Relaxed point defects in SnI2Sb2 (P-3m1)

Each is one defect in a periodic cell, named by the atoms that it adds and removes. Nearby atoms may have rearranged, and its site needn't be the most stable one. Unless it was free, the lattice is the bulk crystal's, which may come from another functional.

One interstitial H atom (HI20Sb20Sn10, charge +1), relaxed in r2SCAN+rVV10:
51
Lattice="-10.6239 3.6802 0 0 -7.3604 12.1541 0 7.3604 12.1541" pbc="T T T"
Sn -0.021 0.004 0.007
I -8.526 2.453 1.995
I -4.287 2.472 1.99
Sb -2.364 1.115 5.214
Sb -8.312 4.811 5.217
Sb -0.031 -2.448 5.293
Sb -6.41 1.235 5.333
Sb -0.033 2.475 6.211
Sb -6.387 -1.212 6.917
Sb -2.149 -1.248 6.901
Sb -8.545 2.448 6.903
Sb -4.294 2.481 6.908
Sb -6.368 6.165 6.9
H -0.028 2.491 7.931
I -2.131 1.237 10.147
I -4.265 -2.453 10.192
I -0.026 -2.455 10.177
I -8.524 -2.448 10.17
I -6.41 1.23 10.177
I -8.524 4.907 10.167
I -4.262 4.908 10.173
I -0.012 4.903 10.173
Sn -6.407 -3.677 12.157
Sn -2.15 -3.672 12.171
Sn -8.522 0.006 12.155
Sn -4.271 0.021 12.154
Sn -0.022 0.01 12.155
Sn -6.387 3.693 12.17
Sn -2.142 3.679 12.155
Sn -8.516 7.352 12.171
Sn -4.276 7.365 12.157
I -6.381 -1.204 14.134
I -2.161 -1.206 14.142
I -8.511 2.472 14.134
I -0.024 2.461 14.149
I -2.146 6.134 14.135
I -0.019 -4.9 14.178
I -4.272 2.474 14.152
I -6.391 6.145 14.161
Sb -0.023 -2.18 17.37
Sb -4.256 -2.429 17.466
Sb -6.394 1.256 17.455
Sb -2.162 1.272 17.471
Sb -4.284 4.915 17.472
Sb -8.51 4.954 17.481
Sb -2.159 -1.178 19.059
Sb -8.5 2.492 19.056
Sb -4.291 2.47 19.058
Sb -0.029 2.482 19.053
I -6.4 1.225 22.325
I -2.146 1.227 22.338

One interstitial H atom (HI20Sb20Sn10, charge -1), loosely relaxed in r2SCAN+rVV10:
51
Lattice="-10.6239 3.6802 0 0 -7.3604 12.1541 0 7.3604 12.1541" pbc="T T T"
I -4.359 2.489 1.944
I -8.502 2.263 2.116
Sb -0.024 -2.438 5.281
Sb -6.353 1.239 5.287
Sb -2.135 1.208 5.317
Sb -8.492 4.903 5.29
Sb -6.354 -1.229 6.837
Sb -2.131 -1.244 6.898
Sb -8.502 2.438 6.856
Sb -4.249 2.443 6.896
Sb -10.621 6.142 6.853
Sb -6.366 6.137 6.86
I -8.509 -2.454 9.758
I -8.485 4.858 10.137
I -4.321 -2.451 10.219
I -0.003 -2.53 10.223
I -6.412 1.159 10.212
I -2.09 1.233 10.159
I -4.233 4.905 10.172
I -10.565 8.635 10.226
Sn -4.219 0.033 12.132
Sn -10.593 3.61 12.139
Sn -8.474 7.311 12.144
Sn -2.217 -3.671 12.169
Sn -6.694 -3.503 12.224
Sn -8.524 -0.358 12.24
Sn -6.376 3.621 12.15
Sn -2.073 3.742 12.155
Sn -4.239 7.396 12.168
Sn -10.324 -3.496 12.265
H -8.53 -2.457 12.651
I -2.112 -1.187 14.147
I -8.49 2.385 14.092
I 0 2.414 14.135
I -4.223 2.495 14.142
I -6.361 6.083 14.147
I -2.072 6.183 14.099
I -0.174 -4.828 14.295
I -6.228 -1.133 14.264
Sb -0.013 -2.448 17.427
Sb -6.348 1.232 17.436
Sb -2.147 1.219 17.429
Sb -8.498 4.908 17.434
Sb -4.221 4.899 17.433
Sb -4.233 -2.468 17.467
Sb -2.116 -1.221 19.028
Sb -8.497 2.435 18.989
Sb -4.242 2.456 19.031
Sb -0.022 2.456 18.986
I -2.081 1.229 22.396
I -6.391 1.271 22.374

One interstitial H atom (HI20Sb20Sn10, atomic moments summing to 0.5 μB), loosely relaxed in r2SCAN+rVV10:
51
Lattice="-10.6239 3.6802 0 0 -7.3604 12.1541 0 7.3604 12.1541" pbc="T T T"
I -8.53 2.439 1.992
I -4.288 2.495 1.992
Sb -2.585 1.01 5.177
Sb -8.169 4.741 5.209
Sb -0.047 -2.448 5.322
Sb -6.403 1.247 5.365
Sb -0.052 2.472 5.886
Sb -2.202 -1.269 6.897
Sb -6.342 -1.19 6.941
Sb -8.561 2.443 6.916
Sb -4.314 2.475 6.946
Sb -6.337 6.146 6.938
H -0.038 2.484 7.624
I -2.128 1.237 10.141
I -8.522 -2.453 10.169
I -4.267 -2.453 10.208
I -0.028 -2.447 10.178
I -6.416 1.229 10.189
I -8.526 4.905 10.161
I -4.256 4.917 10.193
I -0.016 4.888 10.171
Sn -0.025 0.015 12.145
Sn -6.406 -3.674 12.167
Sn -2.152 -3.664 12.18
Sn -8.522 0.005 12.155
Sn -4.267 0.025 12.162
Sn -6.392 3.696 12.167
Sn -2.137 3.669 12.164
Sn -8.521 7.349 12.169
Sn -4.27 7.37 12.173
Sn -0.016 7.353 12.155
I -6.378 -1.195 14.135
I -2.164 -1.197 14.146
I -8.504 2.47 14.118
I -2.134 6.124 14.134
I -0.023 -4.914 14.175
I -4.276 2.473 14.16
I -0.015 2.454 14.16
I -6.39 6.151 14.16
Sb -10.605 1.691 17.349
Sb -4.21 -2.411 17.529
Sb -6.396 1.236 17.501
Sb -2.173 1.278 17.549
Sb -4.313 4.872 17.487
Sb -8.489 4.964 17.541
Sb -2.109 -1.171 19.108
Sb -8.481 2.511 19.095
Sb -4.329 2.469 19.104
Sb -0.021 2.494 19.094
I -6.395 1.223 22.342
I -2.145 1.236 22.348
